Relaxed structures from a DFT study of Zr(NEtMe)4 adsorbed on bare Cu(111)

They can include metastable forms and reference structures, such as a clean host or a free molecule. Learned potentials proposed many of the starting structures, and made any amorphous part.

A slab (C12Cu108H32N4Zr), relaxed in r2SCAN+rVV10 with the first 54 atoms held:
157
Lattice="13.0813 0 0 -6.5407 11.3288 0 0 0 30" pbc="T T F"
Cu 2.907 0 5
Cu 7.267 0 5
Cu 11.628 0 5
Cu 0.727 1.259 5
Cu 5.087 1.259 5
Cu 9.448 1.259 5
Cu -1.454 2.518 5
Cu 2.907 2.518 5
Cu 7.267 2.518 5
Cu 0.727 3.776 5
Cu 5.087 3.776 5
Cu 9.448 3.776 5
Cu -1.454 5.035 5
Cu 2.907 5.035 5
Cu 7.267 5.035 5
Cu -3.634 6.294 5
Cu 0.727 6.294 5
Cu 5.087 6.294 5
Cu -1.454 7.553 5
Cu 2.907 7.553 5
Cu 7.267 7.553 5
Cu -3.634 8.811 5
Cu 0.727 8.811 5
Cu 5.087 8.811 5
Cu -5.814 10.07 5
Cu -1.454 10.07 5
Cu 2.907 10.07 5
Cu 1.454 0 7.056
Cu 5.814 0 7.056
Cu 10.174 0 7.056
Cu -0.727 1.259 7.056
Cu 3.634 1.259 7.056
Cu 7.994 1.259 7.056
Cu 1.454 2.518 7.056
Cu 5.814 2.518 7.056
Cu 10.174 2.518 7.056
Cu -0.727 3.776 7.056
Cu 3.634 3.776 7.056
Cu 7.994 3.776 7.056
Cu -2.907 5.035 7.056
Cu 1.454 5.035 7.056
Cu 5.814 5.035 7.056
Cu -0.727 6.294 7.056
Cu 3.634 6.294 7.056
Cu 7.994 6.294 7.056
Cu -2.907 7.553 7.056
Cu 1.454 7.553 7.056
Cu 5.814 7.553 7.056
Cu -5.087 8.811 7.056
Cu -0.727 8.811 7.056
Cu 3.634 8.811 7.056
Cu -2.907 10.07 7.056
Cu 1.454 10.07 7.056
Cu 5.814 10.07 7.056
Cu 2.175 1.246 9.086
Cu 6.537 1.245 9.094
Cu 10.895 1.251 9.085
Cu 0.005 2.525 9.132
Cu 4.36 2.507 9.083
Cu 8.717 2.5 9.089
Cu -2.176 3.791 9.137
Cu 2.145 3.766 9.134
Cu 6.539 3.762 9.091
Cu 4.349 5.021 9.091
Cu 8.713 5.021 9.087
Cu -2.173 6.26 9.131
Cu 2.162 6.28 9.092
Cu 6.533 6.281 9.094
Cu 0.002 7.526 9.095
Cu 4.355 7.537 9.092
Cu 8.713 7.545 9.085
Cu -2.186 8.798 9.086
Cu 2.173 8.799 9.09
Cu 6.53 8.797 9.092
Cu -4.372 10.062 9.088
Cu -0.009 10.06 9.09
Cu 4.35 10.055 9.092
Cu -2.185 11.318 9.093
Cu 2.173 11.314 9.095
Cu 6.526 11.313 9.084
Cu -0.025 4.995 9.25
Cu 0.725 1.2 11.087
Cu 5.093 1.233 11.134
Cu 9.435 1.237 11.131
Cu 2.936 2.471 11.087
Cu 7.253 2.496 11.136
Cu 11.606 2.491 11.098
Cu 5.087 3.76 11.119
Cu 9.408 3.751 11.103
Cu 2.91 5.039 11.108
Cu 7.243 5.015 11.133
Cu 5.081 6.279 11.132
Cu 9.394 6.288 11.086
Cu 7.243 7.541 11.133
Cu -1.448 7.568 11.092
Cu 2.91 7.552 11.112
Cu -3.646 8.802 11.114
Cu 0.722 8.815 11.11
Cu 5.077 8.798 11.136
Cu 7.256 10.039 11.13
Cu -1.463 10.062 11.133
Cu 2.899 10.057 11.139
Cu -3.634 11.296 11.129
Cu 0.722 11.315 11.137
Cu 5.07 11.305 11.123
Cu 0.745 6.292 11.191
Cu 0.746 3.722 11.423
Cu -1.492 5.062 11.449
H 3.038 2.707 13.221
H 1.114 1.145 13.443
H -2.467 7.259 13.367
H 9.57 3.835 13.511
H 9.265 6.149 13.451
H 0.472 8.77 13.468
H -0.513 1.805 13.567
N 1.029 3.254 13.606
N -1.92 5.241 13.566
H 3.947 6.013 13.648
H 2.8 4.352 13.739
H 2.844 8.227 13.652
H 11.149 3.131 13.799
C 0.508 1.93 13.929
C 2.458 3.328 13.938
C -2.822 6.361 13.887
C 10.529 3.999 14.029
Zr 0.209 5.195 14.023
H -0.715 7.628 14.068
N 1.284 6.942 14.185
C 0.3 8.003 14.246
C 2.597 7.504 14.455
C 3.731 6.515 14.597
H 4.64 7.047 14.884
H 0.525 1.728 15.005
H 10.332 4.013 15.105
H 0.303 8.512 15.222
C 2.853 2.912 15.349
H 3.52 5.763 15.36
C -2.994 6.671 15.37
H 2.523 8.106 15.376
H 2.738 1.838 15.5
H 3.907 3.153 15.504
H -3.635 7.549 15.475
H -2.036 6.883 15.849
H 9.615 5.851 15.913
H -0.851 3.078 15.951
H 2.261 3.442 16.097
N 0.048 4.981 16.088
H 0.576 6.93 16.606
C -0.513 3.792 16.702
C 0.37 5.979 17.099
H 0.209 3.263 17.338
H -1.381 4.041 17.333
H 2.47 5.523 17.385
H -0.512 6.14 17.741
C 1.564 5.629 17.985
H 1.409 4.7 18.536
H 1.734 6.422 18.717

A slab (C12Cu108H32N4Zr), relaxed in r2SCAN+rVV10 with the first 54 atoms held:
157
Lattice="13.0813 0 0 -6.5407 11.3288 0 0 0 30" pbc="T T F"
Cu 2.907 0 5
Cu 7.267 0 5
Cu 11.628 0 5
Cu 0.727 1.259 5
Cu 5.087 1.259 5
Cu 9.448 1.259 5
Cu -1.454 2.518 5
Cu 2.907 2.518 5
Cu 7.267 2.518 5
Cu 0.727 3.776 5
Cu 5.087 3.776 5
Cu 9.448 3.776 5
Cu -1.454 5.035 5
Cu 2.907 5.035 5
Cu 7.267 5.035 5
Cu -3.634 6.294 5
Cu 0.727 6.294 5
Cu 5.087 6.294 5
Cu -1.454 7.553 5
Cu 2.907 7.553 5
Cu 7.267 7.553 5
Cu -3.634 8.811 5
Cu 0.727 8.811 5
Cu 5.087 8.811 5
Cu -5.814 10.07 5
Cu -1.454 10.07 5
Cu 2.907 10.07 5
Cu 1.454 0 7.056
Cu 5.814 0 7.056
Cu 10.174 0 7.056
Cu -0.727 1.259 7.056
Cu 3.634 1.259 7.056
Cu 7.994 1.259 7.056
Cu 1.454 2.518 7.056
Cu 5.814 2.518 7.056
Cu 10.174 2.518 7.056
Cu -0.727 3.776 7.056
Cu 3.634 3.776 7.056
Cu 7.994 3.776 7.056
Cu -2.907 5.035 7.056
Cu 1.454 5.035 7.056
Cu 5.814 5.035 7.056
Cu -0.727 6.294 7.056
Cu 3.634 6.294 7.056
Cu 7.994 6.294 7.056
Cu -2.907 7.553 7.056
Cu 1.454 7.553 7.056
Cu 5.814 7.553 7.056
Cu -5.087 8.811 7.056
Cu -0.727 8.811 7.056
Cu 3.634 8.811 7.056
Cu -2.907 10.07 7.056
Cu 1.454 10.07 7.056
Cu 5.814 10.07 7.056
Cu 6.544 1.245 9.066
Cu 10.899 1.245 9.092
Cu 2.187 1.266 9.129
Cu -0.007 2.508 9.089
Cu 4.329 2.507 9.116
Cu 8.719 2.505 9.094
Cu 6.533 3.763 9.088
Cu 10.895 3.767 9.093
Cu -0.004 5.025 9.092
Cu 4.354 5.023 9.094
Cu 8.713 5.021 9.091
Cu -2.187 6.288 9.096
Cu 2.173 6.278 9.094
Cu 6.532 6.281 9.095
Cu -0.009 7.542 9.096
Cu 4.349 7.539 9.099
Cu 8.714 7.538 9.091
Cu 2.169 8.798 9.095
Cu 6.529 8.791 9.094
Cu -4.373 10.058 9.082
Cu -0.038 10.055 9.149
Cu 4.354 10.053 9.096
Cu -2.176 11.294 9.112
Cu 2.175 11.31 9.088
Cu 6.533 11.312 9.086
Cu 2.189 3.738 9.151
Cu -2.178 8.827 9.152
Cu 0.682 1.236 11.093
Cu 5.116 1.248 11.058
Cu 9.451 1.237 11.119
Cu 7.255 2.502 11.107
Cu 11.608 2.504 11.133
Cu 0.709 3.758 11.12
Cu 5.089 3.772 11.118
Cu 9.438 3.763 11.131
Cu -1.464 5.016 11.134
Cu 2.906 5.025 11.125
Cu 7.263 5.022 11.13
Cu 0.719 6.272 11.13
Cu 5.079 6.278 11.137
Cu 9.432 6.272 11.124
Cu -1.457 7.542 11.123
Cu 2.897 7.534 11.144
Cu 7.249 7.529 11.143
Cu -3.675 8.784 11.114
Cu 0.724 8.786 11.131
Cu 5.074 8.789 11.143
Cu 2.898 10.047 11.133
Cu 7.245 10.043 11.12
Cu -3.648 11.285 11.085
Cu 0.739 11.32 11.111
Cu 5.067 11.301 11.136
Cu 2.951 2.444 11.42
Cu -1.477 10.105 11.492
H 0.822 1.576 13.3
H -1.773 7.506 13.262
N 2.834 2.246 13.548
H 1.985 0.297 13.627
H 8.088 1.129 13.56
H 8.335 2.854 13.629
H 3.229 4.302 13.625
H -3.497 9.399 13.631
N -1.594 10.267 13.575
H 1.532 3.893 13.651
H 6.494 4.302 13.7
H 0.242 9.19 13.817
Zr 4.71 1.127 13.917
C 1.734 1.337 13.88
H 0.39 10.922 13.928
N 6.413 2.235 14.149
C 2.512 3.595 14.058
C 7.851 2.016 14.159
C -2.109 7.87 14.244
C -2.553 9.323 14.186
C -0.27 10.086 14.189
H 4.992 3.767 14.448
C 6.076 3.615 14.453
H -2.948 7.24 14.546
H 1.463 1.382 14.938
H -1.291 7.716 14.949
H -2.746 9.64 15.218
H -0.346 10.028 15.283
H 9.559 1.754 15.433
H 6.436 3.927 15.443
C 8.479 1.867 15.54
C 2.486 3.75 15.576
H 2.297 4.798 15.819
H -3.975 11.183 15.847
N 4.401 0.906 15.977
H 1.693 3.161 16.038
H 3.433 3.454 16.029
H 8.091 0.986 16.054
H 8.296 2.741 16.169
C 3.232 0.293 16.588
H 6 2.106 16.559
C 5.235 1.49 17.025
H 2.653 1.034 17.161
H -3.039 10.817 17.283
H -0.02 11.103 17.356
H 4.617 2.159 17.648
C 5.92 0.476 17.939
H -1.331 11.23 18.533
H 6.585 0.993 18.634

A slab (C12Cu108H32N4Zr), relaxed in r2SCAN+rVV10 with the first 54 atoms held:
157
Lattice="13.0813 0 0 -6.5407 11.3288 0 0 0 30" pbc="T T F"
Cu 2.907 0 5
Cu 7.267 0 5
Cu 11.628 0 5
Cu 0.727 1.259 5
Cu 5.087 1.259 5
Cu 9.448 1.259 5
Cu -1.454 2.518 5
Cu 2.907 2.518 5
Cu 7.267 2.518 5
Cu 0.727 3.776 5
Cu 5.087 3.776 5
Cu 9.448 3.776 5
Cu -1.454 5.035 5
Cu 2.907 5.035 5
Cu 7.267 5.035 5
Cu -3.634 6.294 5
Cu 0.727 6.294 5
Cu 5.087 6.294 5
Cu -1.454 7.553 5
Cu 2.907 7.553 5
Cu 7.267 7.553 5
Cu -3.634 8.811 5
Cu 0.727 8.811 5
Cu 5.087 8.811 5
Cu -5.814 10.07 5
Cu -1.454 10.07 5
Cu 2.907 10.07 5
Cu 1.454 0 7.056
Cu 5.814 0 7.056
Cu 10.174 0 7.056
Cu -0.727 1.259 7.056
Cu 3.634 1.259 7.056
Cu 7.994 1.259 7.056
Cu 1.454 2.518 7.056
Cu 5.814 2.518 7.056
Cu 10.174 2.518 7.056
Cu -0.727 3.776 7.056
Cu 3.634 3.776 7.056
Cu 7.994 3.776 7.056
Cu -2.907 5.035 7.056
Cu 1.454 5.035 7.056
Cu 5.814 5.035 7.056
Cu -0.727 6.294 7.056
Cu 3.634 6.294 7.056
Cu 7.994 6.294 7.056
Cu -2.907 7.553 7.056
Cu 1.454 7.553 7.056
Cu 5.814 7.553 7.056
Cu -5.087 8.811 7.056
Cu -0.727 8.811 7.056
Cu 3.634 8.811 7.056
Cu -2.907 10.07 7.056
Cu 1.454 10.07 7.056
Cu 5.814 10.07 7.056
Cu 2.174 1.244 9.085
Cu 6.533 1.244 9.096
Cu 10.897 1.25 9.093
Cu 0.007 2.528 9.146
Cu 4.355 2.507 9.089
Cu 8.713 2.503 9.095
Cu 2.144 3.763 9.143
Cu 6.538 3.762 9.093
Cu 10.898 3.77 9.108
Cu 4.352 5.021 9.091
Cu 8.713 5.024 9.095
Cu -2.183 6.274 9.104
Cu 2.167 6.283 9.092
Cu 6.533 6.283 9.095
Cu -0.008 7.536 9.088
Cu 4.356 7.54 9.093
Cu 8.712 7.543 9.094
Cu -2.188 8.799 9.097
Cu 2.173 8.8 9.092
Cu 6.53 8.8 9.096
Cu -4.371 10.059 9.094
Cu -0.01 10.06 9.092
Cu 4.35 10.055 9.095
Cu -2.187 11.317 9.096
Cu 2.172 11.314 9.095
Cu 6.529 11.318 9.09
Cu 0.003 4.992 9.159
Cu 0.728 1.219 11.101
Cu 5.082 1.236 11.139
Cu 9.432 1.233 11.13
Cu 2.913 2.481 11.097
Cu 7.251 2.495 11.133
Cu 11.607 2.498 11.122
Cu 5.082 3.757 11.121
Cu 9.426 3.755 11.118
Cu 2.904 5.035 11.103
Cu 7.245 5.017 11.129
Cu 0.712 6.28 11.127
Cu 5.079 6.281 11.137
Cu 9.422 6.289 11.12
Cu -1.464 7.541 11.122
Cu 2.904 7.543 11.12
Cu 7.248 7.539 11.134
Cu -3.648 8.801 11.129
Cu 0.715 8.806 11.112
Cu 5.074 8.796 11.143
Cu 7.254 10.045 11.136
Cu -1.463 10.054 11.137
Cu 2.896 10.052 11.14
Cu -3.639 11.301 11.133
Cu 0.716 11.31 11.139
Cu 5.073 11.305 11.122
Cu -1.461 5.027 11.181
Cu 0.697 3.754 11.565
H 9.343 4.125 13.198
H 0.798 7.099 13.255
H 1.615 1.514 13.431
H 12.117 1.661 13.374
H 3.158 3.425 13.398
H -3.758 6.539 13.364
H 2.522 5.066 13.57
N 1.04 3.534 13.675
H -1.703 7.915 13.772
C 2.404 4.036 13.922
C 1.016 2.126 14.129
H 10.509 3.198 14.153
C 9.903 4.109 14.161
C 1.13 7.478 14.239
H 2.227 7.526 14.182
C -0.365 1.525 14.284
N -2.379 5.297 14.329
C -3.213 6.477 14.337
H 0.743 8.508 14.305
H 12.792 0.448 14.447
H -3.143 8.617 14.499
C -2.458 7.769 14.553
Zr -0.366 4.962 14.685
H 9.14 4.011 14.948
H 2.667 4.004 14.991
H -0.9 1.965 15.13
H 1.539 2.064 15.095
H 9.075 6.363 15.094
N 0.63 6.632 15.297
H -1.952 7.782 15.522
H 2.937 7.858 16.343
N -0.598 4.119 16.525
H 10.44 3.719 16.639
C 0.892 7.159 16.626
H 1.503 4.061 16.68
H 0.481 8.179 16.697
H 2.809 6.194 16.921
C 2.372 7.192 16.996
C 0.612 3.785 17.253
C -1.799 3.884 17.312
H 0.344 6.549 17.347
H 0.673 2.708 17.464
H -2.33 5.945 17.672
H -1.677 2.957 17.893
H 2.501 7.545 18.021
H 0.679 4.316 18.211
C -2.136 5.039 18.25
H 10.055 4.811 18.841
H -1.32 5.245 18.945

The free adsorbate (C12H32N4Zr), relaxed in r2SCAN+rVV10:
49
C12H32N4Zr
Zr -0.159 0.142 -0.195
C 2.05 -3.179 0.461
C 2.226 -1.812 -0.196
N 1.061 -1.345 -0.924
C 0.831 -2.051 -2.166
H 1.205 -3.155 1.152
H 1.863 -3.957 -0.281
H 2.946 -3.461 1.018
H 3.1 -1.836 -0.868
H 2.467 -1.078 0.584
H -0.028 -1.623 -2.69
H 1.7 -1.974 -2.837
H 0.623 -3.121 -2.024
C 1.631 -0.491 3.506
C 0.936 0.544 2.623
N -0.199 0.034 1.874
C -1.315 -0.348 2.71
H 1.949 -1.351 2.914
H 0.967 -0.851 4.293
H 2.51 -0.057 3.987
H 0.624 1.396 3.251
H 1.667 0.951 1.909
H -1.101 -1.221 3.342
H -2.181 -0.6 2.093
H -1.617 0.472 3.382
C 2.615 1.505 -2.056
C 1.712 2.556 -1.44
N 0.588 1.982 -0.739
C -0.26 3 -0.145
H 2.063 0.881 -2.761
H 3.031 0.848 -1.29
H 3.443 1.977 -2.587
H 2.3 3.189 -0.753
H 1.349 3.236 -2.23
H -1.099 2.543 0.403
H -0.701 3.665 -0.902
H 0.284 3.628 0.577
C -4.205 1.186 -0.906
C -2.946 0.796 -1.677
N -2.054 -0.081 -0.948
C -2.57 -1.42 -0.736
H -4.813 1.882 -1.489
H -3.939 1.667 0.037
H -4.825 0.317 -0.68
H -2.391 1.701 -1.94
H -3.24 0.323 -2.629
H -2.838 -1.909 -1.685
H -3.453 -1.45 -0.084
H -1.807 -2.051 -0.259

A slab (C12Cu108H32N4Zr), relaxed in rev-vdW-DF2 with the first 54 atoms held:
157
Lattice="13.2553 0 0 -6.6277 11.4794 0 0 0 30.399" pbc="T T F"
Cu 2.946 0 5.066
Cu 7.364 0 5.066
Cu 11.783 0 5.066
Cu 0.737 1.276 5.066
Cu 5.155 1.276 5.066
Cu 9.574 1.276 5.066
Cu -1.473 2.551 5.066
Cu 2.946 2.551 5.066
Cu 7.364 2.551 5.066
Cu 0.737 3.826 5.066
Cu 5.155 3.826 5.066
Cu 9.574 3.826 5.066
Cu -1.473 5.102 5.066
Cu 2.946 5.102 5.066
Cu 7.364 5.102 5.066
Cu -3.682 6.378 5.066
Cu 0.737 6.378 5.066
Cu 5.155 6.378 5.066
Cu -1.473 7.654 5.066
Cu 2.946 7.654 5.066
Cu 7.364 7.654 5.066
Cu -3.682 8.928 5.066
Cu 0.737 8.928 5.066
Cu 5.155 8.928 5.066
Cu -5.891 10.204 5.066
Cu -1.473 10.204 5.066
Cu 2.946 10.204 5.066
Cu 1.473 0 7.15
Cu 5.891 0 7.15
Cu 10.309 0 7.15
Cu -0.737 1.276 7.15
Cu 3.682 1.276 7.15
Cu 8.1 1.276 7.15
Cu 1.473 2.551 7.15
Cu 5.891 2.551 7.15
Cu 10.309 2.551 7.15
Cu -0.737 3.826 7.15
Cu 3.682 3.826 7.15
Cu 8.1 3.826 7.15
Cu -2.946 5.102 7.15
Cu 1.473 5.102 7.15
Cu 5.891 5.102 7.15
Cu -0.737 6.378 7.15
Cu 3.682 6.378 7.15
Cu 8.1 6.378 7.15
Cu -2.946 7.654 7.15
Cu 1.473 7.654 7.15
Cu 5.891 7.654 7.15
Cu -5.155 8.928 7.15
Cu -0.737 8.928 7.15
Cu 3.682 8.928 7.15
Cu -2.946 10.204 7.15
Cu 1.473 10.204 7.15
Cu 5.891 10.204 7.15
Cu 2.202 1.258 9.201
Cu 6.621 1.258 9.214
Cu 11.038 1.264 9.204
Cu 4.416 2.537 9.201
Cu 8.831 2.529 9.207
Cu 0.003 2.557 9.25
Cu 6.623 3.808 9.211
Cu 4.403 5.083 9.209
Cu 8.826 5.083 9.203
Cu -2.202 6.337 9.25
Cu 2.186 6.358 9.214
Cu 6.618 6.36 9.213
Cu 0.001 7.618 9.216
Cu 4.411 7.633 9.209
Cu 8.827 7.642 9.202
Cu -2.217 8.91 9.205
Cu 2.2 8.912 9.207
Cu 6.615 8.91 9.213
Cu -4.432 10.191 9.209
Cu -0.011 10.189 9.209
Cu 4.406 10.184 9.212
Cu -2.216 11.464 9.213
Cu 2.2 11.461 9.216
Cu 6.61 11.458 9.2
Cu -2.206 3.838 9.256
Cu 2.169 3.812 9.253
Cu -0.029 5.057 9.382
Cu 0.732 1.212 11.223
Cu 2.968 2.497 11.229
Cu 11.759 2.523 11.246
Cu 9.534 3.797 11.248
Cu 9.519 6.362 11.226
Cu -1.47 7.658 11.239
Cu 5.156 1.243 11.285
Cu 9.559 1.249 11.282
Cu 7.347 2.523 11.287
Cu 5.149 3.803 11.27
Cu 2.943 5.094 11.259
Cu 7.338 5.075 11.284
Cu 5.145 6.353 11.278
Cu 2.946 7.645 11.255
Cu 7.338 7.633 11.284
Cu -3.697 8.91 11.265
Cu 0.729 8.923 11.254
Cu 5.142 8.908 11.286
Cu -1.486 10.187 11.284
Cu 2.935 10.184 11.289
Cu 7.35 10.167 11.281
Cu -3.688 11.44 11.28
Cu 0.729 11.458 11.287
Cu 5.136 11.451 11.272
Cu 0.751 6.364 11.358
Cu 0.749 3.767 11.593
Cu -1.509 5.123 11.637
H 2.989 2.622 13.412
H 1.006 1.171 13.632
H 9.464 6.288 13.636
H -2.397 7.359 13.57
H 0.552 8.833 13.647
H 9.68 3.972 13.715
H -0.599 1.91 13.761
N 1.018 3.288 13.833
N -1.921 5.315 13.795
H 2.923 8.206 13.803
H 2.856 4.292 13.934
H 3.972 5.956 13.854
H 11.237 3.194 14.014
C 0.432 1.981 14.133
C 2.458 3.284 14.142
C -2.793 6.471 14.094
C 10.647 4.092 14.246
Zr 0.217 5.241 14.236
H -0.67 7.727 14.282
N 1.319 6.982 14.382
C 0.364 8.076 14.442
C 2.655 7.507 14.632
C 3.765 6.487 14.797
H 4.695 7.006 15.077
H 0.433 1.759 15.214
H 10.438 4.107 15.329
H 0.397 8.6 15.419
H 2.606 8.142 15.543
C 2.852 2.847 15.553
H 3.534 5.753 15.584
C -2.985 6.796 15.577
H 2.665 1.777 15.717
H 3.931 3.017 15.688
H -3.603 7.702 15.665
H 9.753 5.99 16.117
H -2.025 6.979 16.08
H -0.897 3.173 16.189
H 2.309 3.424 16.315
N 0.076 5.054 16.313
H 0.696 6.991 16.811
C -0.524 3.884 16.938
C 0.439 6.051 17.318
H 0.19 3.327 17.576
H -1.382 4.169 17.581
H 2.52 5.485 17.639
H -0.448 6.264 17.955
C 1.608 5.658 18.228
H 1.397 4.748 18.808
H 1.814 6.467 18.945

A slab (C12Cu108H32N4Zr), relaxed in vdW-DF2 with the first 54 atoms held:
157
Lattice="13.7917 0 0 -6.8958 11.9439 0 0 0 31.629" pbc="T T F"
Cu 3.065 0 5.271
Cu 7.662 0 5.271
Cu 12.259 0 5.271
Cu 0.766 1.327 5.271
Cu 5.363 1.327 5.271
Cu 9.961 1.327 5.271
Cu -1.533 2.655 5.271
Cu 3.065 2.655 5.271
Cu 7.662 2.655 5.271
Cu 0.767 3.981 5.271
Cu 5.363 3.981 5.271
Cu 9.961 3.981 5.271
Cu -1.533 5.308 5.271
Cu 3.065 5.308 5.271
Cu 7.662 5.308 5.271
Cu -3.831 6.636 5.271
Cu 0.766 6.636 5.271
Cu 5.363 6.636 5.271
Cu -1.533 7.963 5.271
Cu 3.065 7.963 5.271
Cu 7.662 7.963 5.271
Cu -3.831 9.289 5.271
Cu 0.767 9.289 5.271
Cu 5.363 9.289 5.271
Cu -6.13 10.617 5.271
Cu -1.533 10.617 5.271
Cu 3.065 10.617 5.271
Cu 1.533 0 7.439
Cu 6.13 0 7.439
Cu 10.726 0 7.439
Cu -0.766 1.327 7.439
Cu 3.831 1.327 7.439
Cu 8.428 1.327 7.439
Cu 1.533 2.655 7.439
Cu 6.13 2.655 7.439
Cu 10.726 2.655 7.439
Cu -0.766 3.981 7.439
Cu 3.831 3.981 7.439
Cu 8.428 3.981 7.439
Cu -3.065 5.308 7.439
Cu 1.533 5.308 7.439
Cu 6.13 5.308 7.439
Cu -0.767 6.636 7.439
Cu 3.831 6.636 7.439
Cu 8.428 6.636 7.439
Cu -3.065 7.963 7.439
Cu 1.533 7.963 7.439
Cu 6.13 7.963 7.439
Cu -5.363 9.289 7.439
Cu -0.767 9.289 7.439
Cu 3.831 9.289 7.439
Cu -3.065 10.617 7.439
Cu 1.533 10.617 7.439
Cu 6.13 10.617 7.439
Cu 2.284 1.297 9.588
Cu 6.88 1.299 9.591
Cu 11.476 1.296 9.592
Cu -0.018 2.623 9.588
Cu 4.585 2.625 9.588
Cu 9.178 2.624 9.59
Cu 2.285 3.95 9.581
Cu 6.882 3.952 9.59
Cu 11.476 3.95 9.589
Cu -0.015 5.281 9.583
Cu 4.585 5.28 9.586
Cu 9.177 5.279 9.587
Cu -2.317 6.609 9.582
Cu 2.283 6.61 9.593
Cu 6.883 6.607 9.588
Cu -0.012 7.935 9.591
Cu 4.582 7.935 9.591
Cu 9.178 7.935 9.589
Cu -2.315 9.263 9.588
Cu 2.283 9.262 9.593
Cu 6.881 9.261 9.59
Cu -4.614 10.589 9.59
Cu -0.016 10.589 9.59
Cu 4.581 10.587 9.589
Cu -2.314 11.916 9.59
Cu 2.282 11.915 9.589
Cu 6.879 11.913 9.59
Cu 0.746 1.279 11.743
Cu 3.047 2.608 11.743
Cu 12.235 2.609 11.748
Cu 0.75 3.941 11.728
Cu 5.342 3.937 11.75
Cu 9.933 3.94 11.746
Cu -1.555 5.271 11.731
Cu 3.045 5.26 11.73
Cu 5.345 6.592 11.743
Cu 9.934 6.589 11.743
Cu -1.555 7.92 11.736
Cu -3.855 9.246 11.747
Cu 3.043 10.579 11.748
Cu 5.341 1.284 11.754
Cu 9.935 1.284 11.752
Cu 7.639 2.611 11.754
Cu 7.638 5.266 11.755
Cu 0.737 6.586 11.756
Cu 3.044 7.924 11.752
Cu 7.639 7.919 11.754
Cu 5.343 9.248 11.752
Cu 0.74 9.251 11.754
Cu -1.557 10.574 11.75
Cu 7.64 10.573 11.756
Cu -3.854 11.9 11.755
Cu 0.742 11.903 11.752
Cu 5.341 11.899 11.753
H -1.362 2.96 14.226
H 1.148 2.928 14.331
H 2.873 7.813 14.269
H 0.826 9.156 14.474
H 2.933 5.347 14.623
H -1.849 7.248 14.601
H -3.607 8.962 14.661
H -3.386 6.494 15.001
H 4.447 6.088 15.141
C -1.405 3.348 15.263
H -2.224 4.069 15.311
C 2.736 7.409 15.294
C 1.031 3.111 15.417
C 3.379 6.021 15.361
C -2.608 7.173 15.395
C 0.782 8.799 15.519
N -0.136 3.983 15.647
N 1.311 7.427 15.643
C -3.233 8.57 15.612
H 1.931 3.647 15.734
H 0.195 1.106 15.764
H -0.26 8.853 15.843
H 12.126 2.495 15.905
H 1.944 1.219 15.956
H 3.285 8.103 15.954
H -2.496 9.274 16.007
C 1.001 1.743 16.135
H 1.361 9.509 16.128
H -4.073 8.526 16.307
H 3.269 5.575 16.354
Zr 0.009 5.942 16.456
N -1.976 6.578 16.588
H 0.875 1.87 17.214
H 10.013 5.716 17.327
C -2.92 6.305 17.684
H -3.314 7.221 18.14
N 0.651 5.627 18.424
H -2.422 5.734 18.471
H -0.354 3.778 18.633
H 3.443 6.012 18.623
H 1.459 7.553 18.621
C 0.302 4.43 19.212
C 1.425 6.623 19.197
H 1.183 3.839 19.496
C 2.872 6.199 19.536
H -0.224 4.707 20.138
H 2.896 5.294 20.146
H 0.891 6.849 20.134
H 3.374 6.992 20.097
